Relaxed structures: Fm-3m NaCl(100) on P-3m1 Ag2BaS2(0001)

8 cells of NaCl(100) on 7 of Ag2BaS2(0001), with [01-1] along [1-100]; the film is strained by −3.0% and −4.0% in the plane and +1.5% along its normal. The learned potential PET-MAD placed the film on the substrate, for up to three pairs of terminations. DFT then relaxed up to 6 Å on each side of the interface, with the rest of the substrate held and the rest of the film rigid, and the same atoms of each slab alone.

The interface (56 Ag, 28 Ba, 56 Cl, 56 Na and 56 S atoms), relaxed in r2SCAN+rVV10:
252
Lattice="0 7.5389 0 -15.2341 -3.7695 0 0 0 60.48" pbc="T T F"
Ag -13.056 -2.514 7.165
Ag -15.232 1.256 7.165
Ag -10.88 1.256 7.165
Ag -6.527 1.256 7.165
Ag -2.175 1.256 7.165
Ag -8.704 5.025 7.165
Ag -4.351 5.025 7.165
S -10.88 -1.257 7.637
S -6.527 -1.257 7.637
S -13.056 2.513 7.637
S -8.704 2.513 7.637
S -4.351 2.513 7.637
S 0.001 2.513 7.637
S -2.175 6.282 7.637
Ba -15.232 -3.769 9.566
Ba -13.056 0 9.566
Ba -8.703 0 9.566
Ba -4.35 0 9.566
Ba -10.879 3.77 9.566
Ba -6.527 3.77 9.566
Ba -2.174 3.77 9.566
S -13.055 -2.514 11.409
S -15.232 1.255 11.409
S -10.879 1.255 11.409
S -6.526 1.255 11.409
S -2.174 1.255 11.409
S -8.703 5.025 11.409
S -4.35 5.025 11.409
Ag -10.882 -1.256 12.294
Ag -6.529 -1.256 12.294
Ag -13.058 2.513 12.294
Ag -8.705 2.513 12.294
Ag -4.353 2.513 12.294
Ag 0 2.513 12.294
Ag -2.176 6.282 12.294
Ag -13.058 -2.513 14.074
Ag -10.882 1.257 14.074
Ag -6.529 1.257 14.074
Ag -2.176 1.257 14.074
Ag -8.705 5.026 14.074
Ag -4.353 5.026 14.074
Ag 0 5.026 14.074
S -10.882 -1.256 14.942
S -6.529 -1.256 14.942
S -13.058 2.513 14.942
S -8.705 2.513 14.942
S -4.353 2.513 14.942
S 0 2.513 14.942
S -2.176 6.282 14.942
Ba -13.058 0 16.785
Ba -8.705 0 16.785
Ba -4.353 0 16.785
Ba 0 0 16.785
Ba -10.882 3.77 16.785
Ba -6.529 3.77 16.785
Ba -2.176 3.769 16.785
S -13.058 -2.513 18.628
S -10.882 1.257 18.628
S -6.529 1.257 18.628
S -2.176 1.257 18.628
S -8.705 5.026 18.628
S -4.353 5.026 18.628
S 0 5.026 18.628
Ag -10.882 -1.256 19.496
Ag -6.529 -1.256 19.496
Ag -13.058 2.513 19.496
Ag -8.705 2.513 19.496
Ag -4.353 2.513 19.496
Ag 0 2.513 19.496
Ag -2.176 6.282 19.496
Ag -13.058 -2.513 21.276
Ag -10.882 1.257 21.276
Ag -6.529 1.257 21.276
Ag -2.176 1.257 21.276
Ag -8.705 5.026 21.276
Ag -4.353 5.026 21.276
Ag 0 5.026 21.276
S -10.882 -1.256 22.145
S -6.529 -1.256 22.145
S -13.058 2.513 22.145
S -8.705 2.513 22.145
S -4.353 2.513 22.145
S 0 2.513 22.145
S -2.176 6.282 22.145
Ba -13.058 0 23.988
Ba -8.705 0 23.988
Ba -4.353 0 23.988
Ba 0 0 23.988
Ba -10.882 3.77 23.988
Ba -6.529 3.77 23.988
Ba -2.176 3.769 23.988
S -13.058 -2.513 25.831
S -10.882 1.257 25.831
S -6.529 1.257 25.831
S -2.176 1.257 25.831
S -8.705 5.026 25.831
S -4.353 5.026 25.831
S 0 5.026 25.831
Ag -10.882 -1.256 26.699
Ag -6.529 -1.256 26.699
Ag -13.058 2.513 26.699
Ag -8.705 2.513 26.699
Ag -4.353 2.513 26.699
Ag 0 2.513 26.699
Ag -2.176 6.282 26.699
Ag -13.058 -2.513 28.479
Ag -10.882 1.257 28.479
Ag -6.529 1.257 28.479
Ag -2.176 1.257 28.479
Ag -8.705 5.026 28.479
Ag -4.353 5.026 28.479
Ag 0 5.026 28.479
S -10.88 -1.256 29.346
S -6.526 -1.258 29.346
S -13.059 2.51 29.35
S -8.708 2.511 29.346
S -4.354 2.513 29.346
S 0 2.514 29.347
S -2.174 6.28 29.349
Ba -13.056 -0.005 31.201
Ba -8.699 -0.002 31.198
Ba -4.349 0.003 31.199
Ba 0 0.006 31.205
Ba -10.884 3.773 31.199
Ba -6.535 3.768 31.198
Ba -2.178 3.765 31.201
S -13.077 -2.526 33.146
S -6.476 1.249 33.116
S -2.153 1.244 33.144
S -10.836 1.259 33.09
S -8.755 5.018 33.119
S -4.4 5.027 33.091
S -0.003 5.037 33.088
Ag -6.585 -1.258 33.675
Ag -15.232 -1.225 33.691
Ag -10.916 -1.236 33.685
Ag -13.026 2.493 33.654
Ag -8.649 2.509 33.675
Ag -4.315 2.532 33.684
Ag -2.213 6.264 33.657
Na -13.305 -2.806 36.229
Na -1.876 0.963 36.229
Na -9.48 4.722 36.249
Cl -7.562 -0.934 36.334
Cl -3.742 -0.92 36.331
Na -9.535 0.945 36.35
Na -5.704 0.951 36.252
Cl -7.621 2.837 36.33
Cl -11.437 2.851 36.337
Na -5.646 4.715 36.336
Cl -15.207 -0.936 36.41
Cl -11.396 -0.937 36.384
Na -13.325 0.949 36.444
Cl -3.786 2.832 36.379
Cl -15.205 2.861 36.374
Na -1.852 4.718 36.438
Cl -5.694 0.954 39.14
Cl -9.486 4.724 39.141
Cl -13.299 -2.809 39.16
Na -15.208 -0.946 39.224
Na -11.395 -0.943 39.208
Na -7.586 -0.933 39.174
Na -3.779 -0.92 39.158
Cl -13.304 0.949 39.192
Cl -9.5 0.951 39.156
Cl -1.883 0.96 39.158
Na -7.594 2.838 39.17
Na -3.787 2.827 39.205
Na -15.207 2.856 39.17
Na -11.402 2.85 39.16
Cl -5.681 4.721 39.152
Cl -1.877 4.719 39.19
Na -13.303 -2.816 41.999
Cl -15.207 -0.931 41.999
Cl -11.399 -0.931 41.999
Cl -7.59 -0.931 41.999
Cl -3.782 -0.931 41.999
Na -13.303 0.953 41.999
Na -9.495 0.953 41.999
Na -5.686 0.953 41.999
Na -1.878 0.953 41.999
Cl -15.207 2.838 41.999
Cl -11.399 2.838 41.999
Cl -7.59 2.838 41.999
Cl -3.782 2.838 41.999
Na -9.495 4.723 41.999
Na -5.686 4.723 41.999
Na -1.878 4.723 41.999
Cl -13.303 -2.816 44.817
Na -15.207 -0.931 44.817
Na -11.399 -0.931 44.817
Na -7.59 -0.931 44.817
Na -3.782 -0.931 44.817
Cl -13.303 0.953 44.817
Cl -9.495 0.953 44.817
Cl -5.686 0.953 44.817
Cl -1.878 0.953 44.817
Na -15.207 2.838 44.817
Na -11.399 2.838 44.817
Na -7.59 2.838 44.817
Na -3.782 2.838 44.817
Cl -9.495 4.723 44.817
Cl -5.686 4.723 44.817
Cl -1.878 4.723 44.817
Na -13.303 -2.816 47.635
Cl -15.207 -0.931 47.635
Cl -11.399 -0.931 47.635
Cl -7.59 -0.931 47.635
Cl -3.782 -0.931 47.635
Na -13.303 0.953 47.635
Na -9.495 0.953 47.635
Na -5.686 0.953 47.635
Na -1.878 0.953 47.635
Cl -15.207 2.838 47.635
Cl -11.399 2.838 47.635
Cl -7.59 2.838 47.635
Cl -3.782 2.838 47.635
Na -9.495 4.723 47.635
Na -5.686 4.723 47.635
Na -1.878 4.723 47.635
Cl -13.298 -2.815 50.438
Cl -13.298 0.954 50.438
Cl -9.489 0.954 50.438
Cl -5.681 0.954 50.438
Cl -1.873 0.954 50.438
Cl -9.489 4.724 50.438
Cl -5.681 4.724 50.438
Cl -1.873 4.724 50.438
Na -15.202 -0.929 50.474
Na -11.394 -0.929 50.474
Na -7.585 -0.929 50.474
Na -3.776 -0.929 50.474
Na -15.202 2.84 50.474
Na -11.394 2.84 50.474
Na -7.585 2.84 50.474
Na -3.776 2.84 50.474
Na -13.3 -2.816 53.202
Na -13.3 0.953 53.202
Na -9.491 0.953 53.202
Na -5.683 0.953 53.202
Na -1.874 0.953 53.202
Na -9.491 4.723 53.202
Na -5.683 4.723 53.202
Na -1.874 4.723 53.202
Cl -15.203 -0.932 53.326
Cl -11.395 -0.932 53.326
Cl -7.586 -0.932 53.326
Cl -3.778 -0.932 53.326
Cl -15.203 2.838 53.326
Cl -11.395 2.838 53.326
Cl -7.586 2.837 53.326
Cl -3.778 2.837 53.326

The strained slab of Fm-3m NaCl(100) alone (56 Cl and 56 Na atoms), relaxed in r2SCAN+rVV10:
112
Lattice="0 7.5389 0 -15.2341 -3.7695 0 0 0 30.24" pbc="T T F"
Cl -15.206 -0.942 6.616
Cl -11.396 -0.94 6.613
Cl -7.59 -0.941 6.614
Cl -15.206 2.829 6.62
Cl -11.398 2.829 6.62
Cl -7.588 2.827 6.617
Cl -3.781 2.83 6.614
Cl -3.779 6.597 6.615
Na -13.302 -2.825 6.739
Na -13.303 0.945 6.737
Na -9.493 0.943 6.737
Na -5.682 0.945 6.738
Na -1.878 0.944 6.736
Na -9.494 4.713 6.737
Na -5.686 4.713 6.737
Na -1.874 4.713 6.744
Na -15.21 2.837 9.444
Cl -13.303 -2.821 9.5
Na -15.209 -0.937 9.461
Na -11.4 -0.935 9.453
Na -7.592 -0.937 9.452
Cl -13.306 0.948 9.496
Cl -9.495 0.947 9.499
Cl -5.687 0.945 9.497
Cl -1.881 0.947 9.496
Na -11.399 2.832 9.459
Na -7.589 2.832 9.458
Na -3.785 2.833 9.455
Cl -9.494 4.717 9.498
Cl -5.686 4.716 9.498
Cl -1.877 4.715 9.501
Na -3.781 6.6 9.458
Na -13.304 -2.822 12.3
Cl -15.208 -0.938 12.3
Cl -11.399 -0.938 12.3
Cl -7.591 -0.938 12.3
Na -13.304 0.947 12.3
Na -9.495 0.947 12.3
Na -5.687 0.947 12.3
Na -1.878 0.947 12.3
Cl -15.208 2.832 12.3
Cl -11.399 2.832 12.3
Cl -7.591 2.832 12.3
Cl -3.782 2.832 12.3
Na -9.495 4.717 12.3
Na -5.687 4.717 12.3
Na -1.878 4.717 12.3
Cl -3.782 6.601 12.3
Cl -13.304 -2.822 15.119
Na -15.208 -0.938 15.119
Na -11.399 -0.938 15.119
Na -7.591 -0.938 15.119
Cl -13.304 0.947 15.119
Cl -9.495 0.947 15.119
Cl -5.687 0.947 15.119
Cl -1.878 0.947 15.119
Na -15.208 2.832 15.119
Na -11.399 2.832 15.119
Na -7.591 2.832 15.119
Na -3.782 2.832 15.119
Cl -9.495 4.717 15.119
Cl -5.687 4.717 15.119
Cl -1.878 4.717 15.119
Na -3.782 6.601 15.119
Na -13.304 -2.822 17.937
Cl -15.208 -0.938 17.937
Cl -11.399 -0.938 17.937
Cl -7.591 -0.938 17.937
Na -13.304 0.947 17.937
Na -9.495 0.947 17.937
Na -5.687 0.947 17.937
Na -1.878 0.947 17.937
Cl -15.208 2.832 17.937
Cl -11.399 2.832 17.937
Cl -7.591 2.832 17.937
Cl -3.782 2.832 17.937
Na -9.495 4.717 17.937
Na -5.687 4.717 17.937
Na -1.878 4.717 17.937
Cl -3.782 6.601 17.937
Cl -13.299 -2.821 20.74
Cl -13.299 0.948 20.74
Cl -9.49 0.948 20.74
Cl -5.681 0.948 20.74
Cl -1.873 0.948 20.74
Cl -9.49 4.718 20.74
Cl -5.681 4.718 20.74
Cl -1.873 4.718 20.74
Na -15.203 -0.935 20.776
Na -11.394 -0.935 20.776
Na -7.585 -0.935 20.776
Na -15.203 2.834 20.776
Na -11.394 2.834 20.776
Na -7.585 2.834 20.776
Na -3.777 2.834 20.776
Na -3.777 6.604 20.776
Na -13.3 -2.822 23.504
Na -13.3 0.947 23.504
Na -9.492 0.947 23.504
Na -5.683 0.947 23.504
Na -1.874 0.947 23.504
Na -9.492 4.717 23.504
Na -5.683 4.716 23.504
Na -1.874 4.716 23.504
Cl -15.204 -0.938 23.628
Cl -11.395 -0.938 23.628
Cl -7.586 -0.938 23.628
Cl -15.204 2.831 23.628
Cl -11.395 2.831 23.628
Cl -7.586 2.831 23.628
Cl -3.778 2.831 23.628
Cl -3.778 6.601 23.628
